Relaxed point defects in In3GaSb4 (I-42m)

Each is one defect in a periodic cell, named by the atoms that it adds and removes. Nearby atoms may have rearranged, and its site needn't be the most stable one. Unless it was free, the lattice is the bulk crystal's, which may come from another functional.

Tl in place of one Sb atom (Ga6In18Sb23Tl, charge -2), relaxed in r2SCAN+rVV10:
48
Lattice="3.2096 -9.6289 -6.4066 3.2096 9.6289 -6.4066 9.6289 -3.2096 6.4066" pbc="T T T"
In 6.399 -0.012 -12.765
In 6.424 -3.175 -9.615
In 9.57 0.053 -9.562
In 6.455 3.171 -9.568
Sb 7.943 -4.892 -7.961
Sb 11.3 -1.542 -7.999
Tl 7.901 1.503 -7.963
Sb 4.895 4.912 -7.987
Sb 4.883 -1.522 -7.939
In 9.569 3.128 -6.485
Ga 6.419 -6.407 -6.38
In 9.629 -3.201 -6.419
Ga 6.465 0.024 -6.412
Ga 12.796 -0.034 -6.414
In 3.257 3.225 -6.414
Ga 6.413 6.393 -6.398
Sb 7.961 -7.982 -4.884
Sb 4.857 -4.871 -4.874
Sb 11.311 -4.885 -4.867
Sb 14.366 -1.488 -4.877
Sb 11.329 1.559 -4.878
Sb 7.996 4.89 -4.878
Sb 4.928 7.95 -4.874
Sb 7.931 -1.571 -4.842
Sb 4.876 1.502 -4.846
In 9.607 -6.415 -3.216
In 6.442 -3.262 -3.175
In 12.868 -3.195 -3.217
In 3.193 0.013 -3.17
In 9.659 -0.011 -3.25
In 6.42 3.229 -3.234
In 12.831 3.217 -3.19
In 9.632 6.418 -3.196
Sb 11.126 -8.115 -1.556
Sb 11.19 -1.658 -1.551
Sb 8.121 1.677 -1.591
Sb 8.124 -4.76 -1.491
Sb 4.745 -1.698 -1.548
Sb 1.653 1.679 -1.512
Sb 11.158 4.745 -1.535
In 12.827 -6.425 -0.045
Ga 9.666 -3.196 -0.005
In 6.436 0.01 -0.036
Ga 9.625 3.2 0.001
Sb 11.173 -4.744 1.547
Sb 8.107 -1.679 1.53
Sb 11.174 1.675 1.542
In 9.627 0.002 3.209

Tl in place of one Sb atom (Ga6In18Sb23Tl), relaxed in r2SCAN+rVV10:
48
Lattice="3.2096 -9.6289 -6.4066 3.2096 9.6289 -6.4066 9.6289 -3.2096 6.4066" pbc="T T T"
In 6.42 -3.178 -9.598
Sb 7.984 -4.876 -7.999
Sb 11.169 -1.428 -7.986
Sb 4.856 -1.564 -7.915
Sb 5.033 4.741 -7.946
Tl 7.94 1.516 -7.715
Ga 6.472 -6.39 -6.444
In 9.6 -3.185 -6.409
Ga 6.351 -0.012 -6.358
Ga 12.781 0.012 -6.441
In 3.251 3.193 -6.375
Ga 6.465 6.358 -6.379
Sb 8.005 -7.928 -4.914
Sb 4.945 -4.863 -4.892
Sb 11.326 -4.859 -4.889
Sb 14.317 -1.554 -4.899
Sb 4.883 7.92 -4.905
Sb 7.925 -1.55 -4.825
Sb 4.849 1.496 -4.776
Sb 11.354 1.533 -4.814
Sb 8.018 4.889 -4.826
In 3.334 -6.549 -3.363
In 6.281 -9.463 -3.34
In 9.651 -6.391 -3.226
In 12.837 -3.217 -3.176
In 9.655 -0.026 -3.21
In 12.921 3.141 -3.155
In 6.459 3.197 -3.214
In 9.599 6.476 -3.162
In 6.459 -3.242 -3.143
In 3.189 -0.012 -3.11
Sb 11.144 -8.121 -1.565
Sb 11.162 4.718 -1.565
Sb 8.179 -4.738 -1.497
Sb 4.755 -1.714 -1.51
Sb 11.185 -1.674 -1.508
Sb 1.657 1.685 -1.491
Sb 8.126 1.657 -1.549
In 6.483 -6.416 -0.007
In 12.793 -6.449 -0.012
Ga 9.677 -3.208 0.046
In 6.463 -0.034 -0.013
Ga 9.639 3.204 -0.003
In 12.802 6.386 0
Sb 11.191 1.693 1.541
Sb 11.19 -4.765 1.597
Sb 8.118 -1.685 1.577
In 9.666 0.006 3.204

Tl in place of one Sb atom (Ga6In18Sb23Tl, charge +2, atomic moments summing to 1 μB), relaxed in r2SCAN+rVV10:
48
Lattice="3.2096 -9.6289 -6.4066 3.2096 9.6289 -6.4066 9.6289 -3.2096 6.4066" pbc="T T T"
In 6.414 -3.21 -9.616
Sb 7.96 -4.884 -7.985
Sb 4.868 -1.555 -7.96
Sb 11.244 -1.504 -7.951
Sb 4.931 4.828 -7.938
Tl 7.908 1.481 -7.841
Ga 6.445 -6.416 -6.451
In 9.61 -3.225 -6.415
Ga 6.309 -0.08 -6.301
Sb 7.998 -7.914 -4.904
Sb 4.943 -4.867 -4.901
Sb 11.322 -4.876 -4.879
Sb 14.337 -1.564 -4.883
Sb 7.939 4.901 -4.857
Sb 4.87 7.933 -4.892
Sb 7.966 -1.546 -4.843
Sb 4.861 1.55 -4.82
Sb 11.319 1.496 -4.845
In 3.203 -6.385 -3.354
In 6.446 -9.607 -3.344
In 9.655 -6.398 -3.22
In 6.424 -3.213 -3.179
In 12.817 -3.211 -3.19
In 3.189 -0.002 -3.169
In 9.63 -0.009 -3.187
In 6.442 3.202 -3.195
Sb 11.15 -8.113 -1.566
Sb 11.152 4.729 -1.551
Sb 8.145 -4.725 -1.548
Sb 4.749 -1.669 -1.541
Sb 11.163 -1.682 -1.528
Sb 1.664 1.684 -1.532
Sb 8.113 1.681 -1.542
Ga 9.61 -9.618 -0.039
In 6.498 -6.355 0.042
In 12.792 -6.435 -0.009
Ga 3.233 -3.216 -0.025
Ga 9.646 -3.198 0.028
In 6.455 -0.022 -0.019
In 12.827 -0.005 0.011
Ga 9.635 3.209 0
In 12.824 6.407 -0.021
Sb 11.163 1.686 1.539
Sb 11.172 -4.746 1.558
Sb 8.106 -1.673 1.558
In 9.649 -6.436 3.193
In 6.417 -3.193 3.189
In 9.646 0.007 3.199

Tl in place of one Sb atom (Ga6In18Sb23Tl, charge -1, atomic moments summing to 0.5 μB), relaxed in r2SCAN+rVV10:
48
Lattice="3.2096 -9.6289 -6.4066 3.2096 9.6289 -6.4066 9.6289 -3.2096 6.4066" pbc="T T T"
In 6.414 -3.178 -9.604
Sb 7.956 -4.888 -7.98
Sb 11.238 -1.494 -7.987
Sb 4.951 4.839 -7.971
Sb 4.865 -1.539 -7.926
Tl 7.913 1.495 -7.876
In 9.608 3.163 -6.466
Ga 6.431 -6.402 -6.417
In 9.61 -3.2 -6.412
In 16.017 -3.226 -6.384
Ga 6.415 0.005 -6.387
Ga 12.787 -0.008 -6.424
In 3.246 3.211 -6.398
Ga 6.435 6.384 -6.395
Sb 7.981 -7.949 -4.907
Sb 4.897 -4.855 -4.895
Sb 11.316 -4.874 -4.876
Sb 14.342 -1.513 -4.887
Sb 11.332 1.555 -4.857
Sb 8 4.892 -4.862
Sb 4.896 7.933 -4.892
Sb 7.928 -1.561 -4.835
Sb 4.864 1.503 -4.822
In 6.341 -9.537 -3.264
In 3.291 -6.487 -3.267
In 9.621 -6.4 -3.219
In 6.444 -3.247 -3.164
In 12.853 -3.204 -3.2
In 3.188 0.005 -3.155
In 9.656 -0.013 -3.238
In 6.434 3.218 -3.229
In 12.868 3.187 -3.182
In 9.612 6.445 -3.187
Sb 11.127 -8.118 -1.564
Sb 8.123 1.672 -1.579
Sb 11.158 4.736 -1.551
Sb 8.138 -4.749 -1.499
Sb 4.743 -1.697 -1.537
Sb 11.183 -1.662 -1.539
Sb 1.649 1.682 -1.513
In 12.797 -6.43 -0.036
Ga 9.66 -3.194 0.007
In 6.446 -0.004 -0.036
Ga 9.628 3.203 -0.004
Sb 8.102 -1.676 1.545
Sb 11.176 1.684 1.539
Sb 11.17 -4.745 1.56
In 9.635 0.006 3.201

Tl in place of one Sb atom (Ga6In18Sb23Tl, charge +1, atomic moments summing to 0.5 μB), relaxed in r2SCAN+rVV10:
48
Lattice="3.2096 -9.6289 -6.4066 3.2096 9.6289 -6.4066 9.6289 -3.2096 6.4066" pbc="T T T"
In 6.421 -3.205 -9.609
Sb 7.984 -4.894 -8.004
Sb 4.833 -1.618 -7.928
Sb 11.239 -1.516 -7.937
Sb 4.976 4.813 -7.942
Tl 7.945 1.488 -7.757
Ga 6.463 -6.412 -6.451
In 9.606 -3.238 -6.394
Ga 6.338 -0.077 -6.417
Ga 12.814 -0.018 -6.411
In 3.247 3.194 -6.392
Sb 8.007 -7.913 -4.895
Sb 4.961 -4.877 -4.882
Sb 11.34 -4.889 -4.876
Sb 14.36 -1.573 -4.859
Sb 7.943 -1.546 -4.856
Sb 11.322 1.52 -4.857
Sb 7.99 4.859 -4.87
Sb 4.89 7.941 -4.873
Sb 4.881 1.491 -4.84
In 6.44 -9.579 -3.303
In 3.276 -6.448 -3.318
In 9.672 -6.401 -3.202
In 6.456 -3.218 -3.161
In 12.839 -3.233 -3.175
In 3.204 -0.006 -3.161
In 9.634 -0.012 -3.216
In 6.453 3.174 -3.224
In 12.874 3.169 -3.204
Sb 11.169 4.724 -1.552
Sb 11.145 -8.145 -1.548
Sb 8.206 -4.695 -1.525
Sb 4.754 -1.689 -1.528
Sb 11.195 -1.658 -1.542
Sb 1.675 1.682 -1.526
Sb 8.12 1.664 -1.543
In 6.51 -6.384 -0.082
In 12.777 -6.479 0.012
Ga 3.254 -3.241 0.013
Ga 9.693 -3.169 0.033
In 6.457 -0.029 -0.011
Ga 9.653 3.197 -0.004
In 12.835 6.4 -0.014
Sb 11.192 1.677 1.532
Sb 11.182 -4.755 1.573
Sb 8.117 -1.677 1.569
In 6.409 -3.207 3.191
In 9.663 0.008 3.2
